Relaxed surfaces of CoNiZnGa5 (Pmn21)

Miller indices refer to the conventional cell with roughly a = 6.3 Å, b = 6.2 Å, c = 6.2 Å. A slab's termination, or an adsorbate's site, needn't be the most stable one. Unless it was free, the lattice is the bulk crystal's, which may come from another functional.

A (111) slab (4 Co, 20 Ga, 4 Ni and 4 Zn atoms), relaxed in RPBE with the first 15 atoms held:
32
Lattice="9.0174 0 0 -4.4234 7.8537 0 0 0 20.6617" pbc="T T F"
Ga -0.156 0.585 8.919
Ga 2.634 0.657 8.938
Ga 5.682 4.144 9.565
Zn -0.938 5.853 9.803
Ga 3.279 5.819 9.852
Ga 1.18 7.704 9.96
Ga 2.634 3.173 10.701
Ga -0.156 3.215 10.762
Co 1.218 1.161 10.895
Ga -3.335 6.66 11.328
Zn 7.888 0.694 11.561
Ni -1.942 4.564 11.643
Co 4.342 4.604 11.585
Ga 3.314 0.528 11.798
Ga 5.604 2.487 11.808
Ga 4.258 5.62 7.134
Ga -1.734 5.723 7.174
Co 5.822 3.828 7.301
Ga 5.663 1.37 7.4
Ga -0.999 2.98 7.708
Zn 3.456 3.022 7.711
Ga 1.196 5.064 7.919
Ni 2.596 7.131 8.023
Co -0.04 7.185 7.982
Ni 1.182 2.753 8.733
Ni 5.597 0.07 12.261
Ga -0.135 5.84 12.57
Ga 2.645 6.022 12.57
Ga 1.179 2.179 13.215
Zn 3.364 3.316 13.547
Ga -1.245 2.953 13.577
Ga 5.675 4.585 13.861

A (111) slab (4 Co, 20 Ga, 4 Ni and 4 Zn atoms), relaxed in RPBE with the first 16 atoms held:
32
Lattice="9.0174 0 0 -4.4234 7.8537 0 0 0 20.6617" pbc="T T F"
Ga 4.258 5.62 5.884
Ga -1.734 5.723 5.924
Co 5.822 3.828 6.051
Ga 5.663 1.37 6.15
Ga -0.999 2.98 6.458
Zn 3.456 3.022 6.461
Ga 1.196 5.064 6.669
Co -0.04 7.185 6.732
Ni 2.596 7.131 6.773
Ni 1.182 2.753 7.483
Ga -0.156 0.585 7.669
Ga 2.634 0.657 7.688
Ga 5.682 4.144 8.315
Ga 3.279 5.819 8.602
Zn -0.938 5.853 8.553
Ga 1.18 7.704 8.71
Ga -0.293 3.178 9.398
Ga 2.636 3.194 9.397
Co 1.192 1.155 9.696
Ga -3.338 6.673 10.23
Ni -2.001 4.578 10.377
Co 4.351 4.609 10.367
Zn 7.923 0.744 10.672
Ga 5.611 2.436 10.732
Ga 3.282 0.661 10.786
Ni 5.57 0.031 11.032
Ga -0.171 5.846 11.282
Ga 2.633 6.013 11.325
Ga 1.133 2.289 11.942
Zn 3.332 3.355 12.31
Ga -1.181 3.239 12.393
Ga 5.619 4.649 12.675

A (111) slab (4 Co, 20 Ga, 4 Ni and 4 Zn atoms), relaxed in RPBE with the first 16 atoms held:
32
Lattice="9.0174 0 0 -4.4234 7.8537 0 0 0 20.6617" pbc="T T F"
Ga 5.675 4.585 5.551
Ga -1.245 2.953 5.835
Zn 3.364 3.316 5.864
Ga 1.179 2.179 6.197
Ga -0.135 5.84 6.842
Ga 2.645 6.022 6.841
Ni 5.597 0.07 7.151
Ga 3.314 0.528 7.613
Ga 5.604 2.487 7.604
Ni -1.942 4.564 7.769
Co 4.342 4.604 7.827
Zn 7.888 0.694 7.851
Ga -3.335 6.66 8.083
Co 1.218 1.161 8.517
Ga -0.156 3.215 8.65
Ga 2.634 3.173 8.71
Ga 1.189 7.798 9.494
Zn -0.879 5.834 9.613
Ga 3.347 5.778 9.624
Ga 5.767 4.109 9.84
Ga -0.2 0.692 10.584
Ga 2.657 0.739 10.678
Ni 1.198 2.783 10.702
Ni 2.609 7.154 11.406
Ga 1.215 5.095 11.509
Co -0.007 7.207 11.457
Zn 3.471 3.139 11.73
Ga -0.975 3.057 11.77
Ga 5.672 1.415 12.057
Co 5.839 3.883 12.122
Ga -1.728 5.781 12.235
Ga 4.305 5.698 12.319

A (111) slab with H added as an adsorbate (4 Co, 20 Ga, 1 H, 4 Ni and 4 Zn atoms), relaxed in RPBE with the first 16 atoms held:
33
Lattice="-4.4234 7.8537 0 -9.0174 0 0 0 0 20.6617" pbc="T T F"
Ga -3.343 4.585 5.551
Ga -10.263 2.953 5.835
Zn -5.653 3.316 5.864
Ga -7.838 2.179 6.197
Ga -9.152 5.84 6.842
Ga -6.372 6.022 6.841
Ni -3.421 0.07 7.151
Ga -5.704 0.528 7.613
Ga -3.413 2.487 7.604
Ni -10.959 4.564 7.769
Co -4.675 4.604 7.827
Zn -1.129 0.694 7.851
Ga -12.353 6.66 8.083
Co -7.799 1.161 8.517
Ga -9.173 3.215 8.65
Ga -6.384 3.173 8.71
Ga -7.828 7.75 9.52
Ga -5.661 5.787 9.615
Zn -9.912 5.85 9.613
Ga -3.249 4.1 9.847
Ga -9.225 0.692 10.558
Ga -6.36 0.754 10.624
Ni -7.828 2.793 10.692
Ni -6.368 7.147 11.409
Ga -7.805 5.109 11.468
Co -9.099 7.204 11.522
Zn -5.554 3.15 11.714
Ga -10.008 2.99 11.799
Ga -3.393 1.373 12.09
Co -3.183 3.856 12.14
Ga -10.729 5.72 12.272
Ga -4.702 5.687 12.355
H -9.506 7.305 13.005

A (111) slab with H added as an adsorbate (4 Co, 20 Ga, 1 H, 4 Ni and 4 Zn atoms), relaxed in RPBE with the first 16 atoms held:
33
Lattice="-4.4234 7.8537 0 -9.0174 0 0 0 0 20.6617" pbc="T T F"
Ga -3.343 4.585 5.551
Ga -10.263 2.953 5.835
Zn -5.653 3.316 5.864
Ga -7.838 2.179 6.197
Ga -9.152 5.84 6.842
Ga -6.372 6.022 6.841
Ni -3.421 0.07 7.151
Ga -5.704 0.528 7.613
Ga -3.413 2.487 7.604
Ni -10.959 4.564 7.769
Co -4.675 4.604 7.827
Zn -1.129 0.694 7.851
Ga -12.353 6.66 8.083
Co -7.799 1.161 8.517
Ga -9.173 3.215 8.65
Ga -6.384 3.173 8.71
Ga -7.802 7.813 9.5
Ga -5.644 5.801 9.621
Zn -9.958 5.918 9.593
Ga -3.241 4.124 9.833
Ga -9.234 0.658 10.574
Ga -6.356 0.735 10.728
Ni -7.84 2.727 10.701
Ga -7.864 5.035 11.306
Ni -6.412 7.111 11.446
Co -8.99 7.187 11.487
Zn -5.604 3.237 11.731
Ga -10.03 2.996 11.781
Ga -3.494 1.492 12.028
Co -3.188 3.887 12.111
Ga -10.716 5.759 12.285
Ga -4.654 5.734 12.355
H -7.742 7.12 12.543

A (111) slab with H added as an adsorbate (4 Co, 20 Ga, 1 H, 4 Ni and 4 Zn atoms), relaxed in RPBE with the first 16 atoms held:
33
Lattice="-4.4234 7.8537 0 -9.0174 0 0 0 0 20.6617" pbc="T T F"
Ga -3.343 4.585 5.551
Ga -10.263 2.953 5.835
Zn -5.653 3.316 5.864
Ga -7.838 2.179 6.197
Ga -9.152 5.84 6.842
Ga -6.372 6.022 6.841
Ni -3.421 0.07 7.151
Ga -5.704 0.528 7.613
Ga -3.413 2.487 7.604
Ni -10.959 4.564 7.769
Co -4.675 4.604 7.827
Zn -1.129 0.694 7.851
Ga -12.353 6.66 8.083
Co -7.799 1.161 8.517
Ga -9.173 3.215 8.65
Ga -6.384 3.173 8.71
Ga -7.834 7.76 9.488
Zn -9.92 5.829 9.63
Ga -5.677 5.797 9.605
Ga -3.262 4.089 9.85
Ga -9.214 0.689 10.587
Ga -6.365 0.733 10.68
Ni -7.819 2.787 10.701
Ni -6.397 7.144 11.416
Ga -7.8 5.094 11.518
Co -9.032 7.197 11.462
Ga -10 3.073 11.733
Zn -5.548 3.143 11.713
Ga -3.355 1.407 12.044
Co -3.176 3.846 12.2
Ga -4.679 5.686 12.313
Ga -10.739 5.77 12.295
H -3.247 3.343 13.635
